Relaxed structures from a DFT study of interstitial Ni at the Ga core of the 30° Shockley partial in GaAs (F-43m)

They can include metastable forms and reference structures, such as a clean host or a free molecule. Learned potentials proposed many of the starting structures, and made any amorphous part.

The defect in the dipole's cell (As288Ga288Ni), relaxed in r2SCAN:
577
Lattice="21.4436 -19.6645 0.9696 20.3312 19.6645 -0.8532 0 0 16.0337" pbc="T T T"
As 12.495 9.409 -0.36
Ga 28.723 10.223 -0.286
As 17.197 6.132 -0.183
As 24.151 6.122 -0.153
Ga 19.517 6.942 -0.151
Ga 26.458 6.935 -0.206
As 19.49 9.395 -0.162
As 26.427 9.387 -0.209
Ga 14.832 10.214 -0.231
Ga 21.806 10.207 -0.157
As 14.859 12.674 -0.201
Ga 17.262 3.682 -0.119
Ga 24.218 3.67 -0.102
As 21.807 12.662 -0.12
Ga 17.19 13.491 -0.127
Ga 24.116 13.478 -0.149
As 24.139 15.932 -0.074
Ga 22.026 0.399 0.043
As 17.254 15.947 -0.039
Ga 19.584 16.78 -0.016
As 12.969 -0.456 0.142
Ga 15.214 0.414 0.052
Ga 26.859 -2.853 0.23
As 31.579 -3.572 0.304
Ga 12.987 -2.917 0.288
Ga 10.73 -6.305 0.471
Ga 31.635 -6.062 0.51
As 10.757 -3.896 0.477
As 8.392 -7.007 0.597
Ga 6.101 -2.9 0.721
Ga 34.095 -2.823 0.89
As 6.141 -0.425 0.86
Ga 3.903 0.444 0.968
As 41.22 -0.421 1.103
Ga 38.928 0.416 1.166
As 4.22 2.887 1.205
Ni 32.207 -1.457 1.282
As 34.276 -0.348 1.301
Ga 6.582 3.689 1.268
As 6.637 6.146 1.369
Ga 34.49 3.738 1.504
As 34.527 6.184 1.536
Ga 8.982 6.933 1.556
Ga 11.329 10.257 1.616
As 11.427 2.81 1.683
As 32.192 2.982 1.667
As 13.69 6.131 1.721
Ga 29.909 6.995 1.671
As 29.892 9.435 1.694
As 9.583 -0.621 1.765
Ga 13.743 3.676 1.797
Ga 27.68 3.676 1.845
As 27.623 6.133 1.789
Ga 16.019 6.945 1.806
As 16.003 9.401 1.787
As 22.962 9.389 1.843
Ga 18.328 10.213 1.84
Ga 25.271 10.201 1.804
As 25.264 12.653 1.836
As 30.023 -0.442 1.904
As 18.433 2.857 1.909
As 25.383 2.855 1.906
Ga 20.746 3.671 1.918
As 20.68 6.123 1.861
Ga 22.993 6.936 1.852
As 18.342 12.67 1.878
Ga 20.662 13.488 1.895
As 23.221 -0.42 2.045
Ga 25.523 0.403 2.003
As 20.712 15.944 1.98
Ga 23.027 16.775 1.96
As 16.277 -0.415 2.113
Ga 11.766 0.397 2.075
Ga 18.575 0.408 2.067
As 18.728 -16.784 2.211
Ga 21.041 -15.956 2.177
As 21.041 -3.685 2.189
Ga 16.408 -2.867 2.216
Ga 23.353 -2.871 2.19
As 21.106 -13.501 2.252
Ga 16.498 -12.67 2.313
Ga 23.426 -12.684 2.262
As 16.501 -10.219 2.336
As 23.449 -10.228 2.289
Ga 18.81 -9.405 2.291
Ga 25.773 -9.414 2.332
As 18.788 -6.952 2.274
As 25.766 -6.958 2.306
Ga 21.1 -6.138 2.257
As 14.116 -3.704 2.307
As 28.051 -3.681 2.282
Ga 30.388 -2.887 2.334
Ga 14.155 -6.158 2.352
Ga 28.092 -6.136 2.376
Ga 9.556 -3.009 2.408
Ga 32.168 0.67 2.441
As 30.449 -10.255 2.482
Ga 11.876 -9.441 2.467
As 11.861 -6.998 2.496
As 32.802 -6.928 2.548
Ga 7.234 -6.201 2.616
As 7.251 -3.756 2.671
Ga 7.495 0.416 2.747
Ga 35.151 -6.161 2.772
As 35.23 -3.711 2.873
Ga 37.566 -2.885 2.954
As 2.834 -0.424 2.976
Ga 0.55 0.422 3.038
As 37.778 -0.427 3.154
Ga 35.502 0.408 3.309
As 7.796 2.829 3.26
As 35.622 2.885 3.477
Ga 10.17 3.588 3.608
As 10.164 6.074 3.594
Ga 33.381 6.989 3.56
Ga 31.089 3.847 3.681
As 31.053 6.261 3.678
Ga 12.493 6.932 3.699
As 12.495 9.406 3.65
Ga 28.737 10.223 3.718
As 14.927 2.855 3.845
As 28.851 2.853 3.832
As 17.191 6.125 3.826
Ga 26.466 6.947 3.798
As 19.491 9.394 3.846
As 26.433 9.398 3.797
Ga 14.831 10.214 3.783
As 14.855 12.673 3.819
As 21.918 2.853 3.931
Ga 17.253 3.672 3.893
Ga 24.22 3.671 3.905
As 24.16 6.124 3.852
Ga 19.513 6.939 3.858
Ga 21.808 10.21 3.851
As 21.818 12.667 3.886
Ga 17.185 13.488 3.887
Ga 24.131 13.487 3.858
As 24.182 15.947 3.932
As 26.648 -0.42 4.044
Ga 22.061 0.403 4.038
Ga 28.95 0.369 3.976
As 17.249 15.945 3.987
Ga 19.572 16.775 4.003
As 19.766 -0.417 4.061
Ga 15.056 0.411 4.086
As 22.184 -16.782 4.175
Ga 17.587 -15.952 4.238
Ga 24.513 -15.951 4.186
As 17.576 -3.689 4.217
As 24.53 -3.691 4.217
Ga 19.877 -2.869 4.183
Ga 26.849 -2.865 4.247
As 12.732 -0.435 4.198
As 17.642 -13.496 4.301
As 24.583 -13.497 4.269
Ga 19.952 -12.679 4.265
Ga 26.915 -12.685 4.332
As 19.966 -10.223 4.293
Ga 22.282 -9.409 4.29
As 15.327 -6.963 4.341
As 22.265 -6.955 4.27
Ga 17.63 -6.141 4.279
Ga 24.586 -6.144 4.294
Ga 12.939 -2.884 4.299
As 13.05 -10.24 4.438
As 26.949 -10.224 4.351
Ga 15.349 -9.411 4.352
As 29.297 -6.939 4.409
As 31.665 -3.617 4.415
Ga 29.284 -9.41 4.461
Ga 10.671 -6.142 4.488
Ga 31.632 -6.089 4.523
As 10.636 -3.662 4.5
As 8.384 -6.993 4.604
Ga 6.17 -2.901 4.723
As 6.417 -0.437 4.818
Ga 34.039 -2.854 4.854
Ga 4.09 0.417 4.939
Ga 32.243 0.663 4.907
As 41.156 -0.424 5.132
Ga 38.869 0.416 5.203
As 4.249 2.874 5.203
As 34.361 -0.436 5.298
Ga 6.597 3.678 5.261
As 6.647 6.139 5.366
Ga 34.512 3.768 5.498
As 32.227 2.993 5.644
As 34.534 6.205 5.55
Ga 8.987 6.93 5.559
Ga 11.331 10.247 5.632
As 11.385 2.787 5.714
As 13.677 6.114 5.735
Ga 29.903 7.004 5.708
As 29.889 9.441 5.714
Ga 13.723 3.651 5.815
Ga 27.674 3.678 5.818
As 27.619 6.135 5.794
Ga 16.011 6.933 5.816
As 16 9.391 5.796
Ga 18.327 10.207 5.848
Ga 25.27 10.197 5.813
As 25.258 12.647 5.85
As 18.438 2.857 5.914
As 25.377 2.855 5.913
Ga 20.749 3.671 5.924
As 20.682 6.123 5.867
Ga 22.994 6.935 5.856
As 22.961 9.387 5.85
As 18.346 12.663 5.884
Ga 20.666 13.486 5.9
As 30.243 -0.367 5.957
Ga 18.593 0.408 6.038
Ga 25.489 0.401 6.032
As 20.723 15.942 5.982
Ga 23.037 16.781 5.955
As 16.301 -0.42 6.059
As 23.196 -0.423 6.068
As 18.72 -16.785 6.226
Ga 21.034 -15.954 6.19
As 21.037 -3.686 6.203
Ga 16.408 -2.872 6.208
Ga 23.348 -2.873 6.199
As 21.102 -13.498 6.262
Ga 16.505 -12.662 6.322
Ga 23.421 -12.675 6.272
As 16.504 -10.213 6.349
As 23.45 -10.22 6.298
Ga 18.812 -9.402 6.303
Ga 25.776 -9.407 6.343
As 18.786 -6.951 6.288
As 25.774 -6.948 6.313
Ga 14.16 -6.161 6.346
Ga 21.098 -6.138 6.268
As 14.117 -3.709 6.284
As 28.073 -3.662 6.284
Ga 30.404 -2.803 6.324
Ga 11.625 0.385 6.272
Ga 11.876 -9.444 6.441
As 11.864 -7.003 6.437
Ga 28.103 -6.123 6.383
As 30.451 -10.26 6.491
As 32.796 -6.946 6.561
Ga 7.228 -6.214 6.634
Ga 9.523 -3.008 6.626
As 7.226 -3.773 6.716
Ga 35.134 -6.15 6.784
As 35.177 -3.69 6.883
As 2.873 -0.416 6.916
Ga 7.351 0.436 6.948
Ga 37.528 -2.878 6.964
Ga 0.583 0.422 6.994
As 37.707 -0.417 7.202
As 9.517 -0.614 7.256
Ga 35.412 0.444 7.345
As 7.759 2.855 7.288
As 35.601 2.903 7.487
Ga 10.148 3.605 7.631
As 10.155 6.083 7.606
Ga 33.37 7 7.572
Ga 31.082 3.735 7.68
As 31.068 6.186 7.68
Ga 12.49 6.931 7.711
As 12.497 9.403 7.662
Ga 28.723 10.223 7.73
As 28.812 2.884 7.833
As 17.197 6.131 7.835
Ga 26.458 6.935 7.807
As 26.427 9.387 7.806
Ga 14.831 10.214 7.788
As 14.858 12.675 7.819
Ga 28.989 0.439 7.91
As 14.948 2.853 7.851
As 21.913 2.851 7.941
Ga 17.262 3.681 7.898
Ga 24.218 3.67 7.913
As 24.151 6.122 7.862
Ga 19.518 6.941 7.865
As 19.491 9.394 7.855
Ga 21.807 10.207 7.86
As 21.808 12.661 7.897
Ga 17.189 13.488 7.89
Ga 24.117 13.477 7.868
As 24.141 15.932 7.944
As 26.692 -0.411 8.025
As 17.251 15.944 7.978
Ga 19.583 16.778 8.002
As 19.723 -0.415 8.077
Ga 15.214 0.414 8.069
Ga 22.025 0.4 8.054
As 22.194 -16.783 8.175
Ga 24.522 -15.954 8.184
As 17.557 -3.685 8.226
As 24.536 -3.685 8.221
Ga 19.86 -2.866 8.19
Ga 26.856 -2.859 8.246
As 12.969 -0.456 8.158
Ga 17.58 -15.957 8.25
As 17.638 -13.5 8.312
As 24.588 -13.499 8.269
Ga 19.949 -12.681 8.276
Ga 26.922 -12.694 8.334
As 19.968 -10.225 8.302
Ga 22.284 -9.408 8.3
As 22.27 -6.954 8.278
Ga 17.617 -6.138 8.29
Ga 24.59 -6.139 8.3
Ga 12.987 -2.917 8.304
As 13.027 -10.216 8.449
As 26.951 -10.23 8.357
Ga 15.336 -9.409 8.362
As 15.311 -6.958 8.353
As 29.293 -6.937 8.418
As 31.645 -3.591 8.413
Ga 29.284 -9.411 8.467
Ga 10.73 -6.305 8.487
Ga 31.624 -6.072 8.518
As 10.758 -3.896 8.494
As 8.392 -7.007 8.613
Ga 6.103 -2.9 8.739
Ga 34.001 -2.811 8.884
As 6.142 -0.426 8.877
Ga 3.905 0.444 8.984
As 41.224 -0.423 9.118
Ga 38.934 0.412 9.179
As 4.222 2.886 9.222
As 34.162 -0.368 9.301
Ga 6.582 3.688 9.285
As 6.637 6.145 9.386
Ga 34.489 3.748 9.527
As 34.526 6.19 9.555
Ga 8.982 6.931 9.574
Ga 11.329 10.253 9.637
As 11.428 2.81 9.7
As 32.189 2.996 9.691
As 13.691 6.13 9.74
Ga 29.906 6.998 9.69
As 29.89 9.437 9.712
As 9.584 -0.621 9.782
Ga 13.744 3.674 9.815
As 27.62 6.136 9.804
Ga 16.019 6.945 9.823
As 16.003 9.401 9.804
Ga 25.272 10.201 9.82
As 18.433 2.856 9.926
As 25.379 2.857 9.921
Ga 20.746 3.671 9.934
Ga 27.676 3.68 9.859
As 20.681 6.123 9.878
Ga 22.993 6.936 9.868
As 22.963 9.388 9.86
Ga 18.328 10.213 9.857
As 18.342 12.669 9.895
As 25.264 12.653 9.853
Ga 20.662 13.487 9.912
As 30.038 -0.408 9.962
Ga 25.511 0.404 10.016
As 20.712 15.943 9.996
Ga 23.027 16.775 9.977
As 16.277 -0.415 10.129
As 23.212 -0.42 10.058
Ga 11.767 0.397 10.092
Ga 18.575 0.408 10.083
As 18.731 -16.789 10.228
Ga 21.042 -15.957 10.194
As 21.033 -3.687 10.202
Ga 16.408 -2.867 10.233
Ga 23.342 -2.871 10.199
As 21.106 -13.502 10.269
Ga 16.497 -12.669 10.331
Ga 23.426 -12.684 10.279
As 23.448 -10.228 10.306
Ga 18.809 -9.406 10.308
Ga 25.773 -9.414 10.349
As 18.786 -6.953 10.29
As 25.764 -6.957 10.321
Ga 21.098 -6.139 10.272
As 14.116 -3.703 10.324
As 28.044 -3.678 10.293
Ga 30.366 -2.822 10.329
As 16.501 -10.219 10.353
Ga 14.155 -6.157 10.37
Ga 28.089 -6.134 10.392
Ga 9.557 -3.01 10.426
Ga 32.166 0.654 10.389
As 30.449 -10.258 10.501
Ga 11.875 -9.438 10.486
As 11.861 -6.996 10.514
As 32.793 -6.936 10.559
Ga 7.235 -6.201 10.633
As 7.253 -3.756 10.688
Ga 35.135 -6.151 10.78
Ga 7.495 0.415 10.764
As 35.186 -3.693 10.872
Ga 37.544 -2.89 10.961
As 2.837 -0.424 10.992
Ga 0.553 0.421 11.052
As 37.79 -0.436 11.166
Ga 35.506 0.365 11.264
As 7.797 2.829 11.277
As 35.616 2.855 11.48
Ga 10.17 3.588 11.626
As 10.164 6.073 11.612
Ga 33.378 6.99 11.579
Ga 31.082 3.846 11.705
As 31.049 6.261 11.696
Ga 12.493 6.932 11.718
As 12.495 9.407 11.669
Ga 28.736 10.224 11.737
As 28.837 2.864 11.849
As 17.191 6.125 11.844
Ga 26.463 6.95 11.813
As 26.432 9.4 11.814
Ga 14.829 10.219 11.796
As 14.849 12.681 11.827
As 14.928 2.854 11.863
As 21.916 2.853 11.948
Ga 17.255 3.671 11.911
Ga 24.218 3.671 11.921
As 24.159 6.125 11.869
Ga 19.514 6.938 11.875
As 19.492 9.394 11.863
Ga 21.809 10.21 11.868
As 21.818 12.667 11.904
Ga 17.181 13.488 11.902
Ga 24.132 13.487 11.875
As 24.183 15.946 11.949
Ga 28.901 0.384 11.98
As 17.236 15.944 11.996
Ga 19.564 16.775 12.014
As 19.764 -0.418 12.078
As 26.616 -0.42 12.061
Ga 15.058 0.41 12.104
Ga 22.057 0.402 12.054
As 22.186 -16.782 12.191
Ga 17.578 -15.964 12.25
Ga 24.514 -15.951 12.202
As 17.575 -3.69 12.234
As 24.509 -3.694 12.225
Ga 19.876 -2.869 12.2
Ga 26.818 -2.866 12.248
As 12.733 -0.435 12.215
As 17.638 -13.505 12.317
As 24.584 -13.497 12.286
Ga 19.948 -12.684 12.282
Ga 26.916 -12.684 12.349
As 19.963 -10.227 12.309
Ga 22.279 -9.412 12.306
As 22.261 -6.958 12.287
Ga 17.63 -6.142 12.296
Ga 24.581 -6.147 12.309
Ga 12.94 -2.884 12.317
As 26.949 -10.223 12.368
Ga 15.348 -9.411 12.369
As 15.326 -6.963 12.358
As 29.295 -6.933 12.423
As 31.641 -3.581 12.408
As 13.049 -10.24 12.456
Ga 29.284 -9.406 12.477
Ga 10.671 -6.141 12.506
Ga 31.624 -6.062 12.519
As 10.637 -3.661 12.518
As 8.384 -6.992 12.622
Ga 6.17 -2.901 12.74
As 6.416 -0.437 12.835
Ga 34.021 -2.848 12.88
Ga 32.246 0.648 12.872
Ga 4.09 0.418 12.957
As 41.161 -0.425 13.144
Ga 38.876 0.415 13.216
As 4.249 2.874 13.22
As 34.367 -0.435 13.287
Ga 6.597 3.679 13.278
As 6.647 6.14 13.382
Ga 34.51 3.752 13.504
As 34.533 6.193 13.562
Ga 8.987 6.932 13.575
Ga 11.327 10.261 13.643
As 11.386 2.787 13.731
As 32.226 2.972 13.652
Ga 29.903 7.004 13.727
As 29.889 9.441 13.732
Ga 13.724 3.651 13.832
Ga 27.666 3.689 13.835
As 13.678 6.114 13.752
As 27.615 6.143 13.812
Ga 16.011 6.936 13.831
As 16 9.394 13.809
Ga 25.27 10.197 13.831
As 30.225 -0.352 13.941
As 18.439 2.857 13.932
As 25.373 2.856 13.931
Ga 20.75 3.67 13.942
As 20.683 6.123 13.885
Ga 22.995 6.934 13.874
As 22.961 9.387 13.868
Ga 18.326 10.209 13.864
As 25.258 12.647 13.867
As 18.344 12.665 13.899
Ga 20.664 13.487 13.916
As 20.719 15.944 13.994
Ga 23.034 16.782 13.97
As 16.302 -0.421 14.077
As 23.187 -0.423 14.087
Ga 18.594 0.408 14.057
Ga 25.476 0.402 14.055
As 18.719 -16.786 14.238
Ga 21.033 -15.954 14.205
As 21.036 -3.687 14.221
Ga 16.41 -2.873 14.226
Ga 23.347 -2.873 14.219
As 21.101 -13.499 14.279
Ga 16.503 -12.666 14.336
Ga 23.42 -12.676 14.289
As 23.448 -10.222 14.314
Ga 18.81 -9.404 14.32
As 18.786 -6.952 14.305
As 25.77 -6.951 14.33
Ga 21.097 -6.14 14.286
As 14.118 -3.709 14.302
As 28.026 -3.664 14.277
Ga 30.33 -2.787 14.295
Ga 11.626 0.386 14.289
As 16.502 -10.217 14.365
Ga 25.774 -9.408 14.36
Ga 14.16 -6.161 14.363
Ga 28.097 -6.123 14.397
As 30.451 -10.257 14.507
Ga 11.876 -9.444 14.46
As 11.864 -7.003 14.455
As 32.789 -6.925 14.567
Ga 9.523 -3.007 14.643
Ga 7.228 -6.213 14.652
As 7.226 -3.773 14.733
Ga 35.132 -6.151 14.798
As 35.176 -3.694 14.897
As 2.871 -0.416 14.933
Ga 37.529 -2.878 14.98
Ga 0.58 0.422 15.012
Ga 7.351 0.436 14.965
As 37.721 -0.419 15.212
As 9.516 -0.614 15.272
Ga 35.427 0.438 15.321
As 7.758 2.855 15.305
As 35.605 2.898 15.495
Ga 10.148 3.606 15.648
As 10.155 6.085 15.622
Ga 33.373 6.993 15.586
Ga 31.085 3.726 15.688
As 31.071 6.179 15.695
Ga 12.489 6.936 15.725
As 28.809 2.895 15.845
Ga 28.991 0.455 15.896
As 14.948 2.853 15.868
As 26.695 -0.405 16.039
As 21.913 2.851 15.96
As 19.724 -0.416 16.097
As 22.192 -16.782 16.191
Ga 24.521 -15.954 16.2
As 17.559 -3.685 16.245
As 24.539 -3.683 16.242
Ga 19.864 -2.867 16.211
Ga 17.58 -15.956 16.263
As 17.639 -13.499 16.327
As 24.588 -13.498 16.286
Ga 19.95 -12.68 16.293
As 19.968 -10.224 16.318
Ga 22.284 -9.408 16.317
As 22.27 -6.953 16.295
Ga 17.618 -6.139 16.307
Ga 24.591 -6.138 16.319
Ga 26.922 -12.693 16.35
As 26.952 -10.228 16.374
Ga 15.337 -9.411 16.378
As 15.311 -6.959 16.369
As 29.298 -6.927 16.433
As 13.028 -10.221 16.465
Ga 29.284 -9.404 16.482
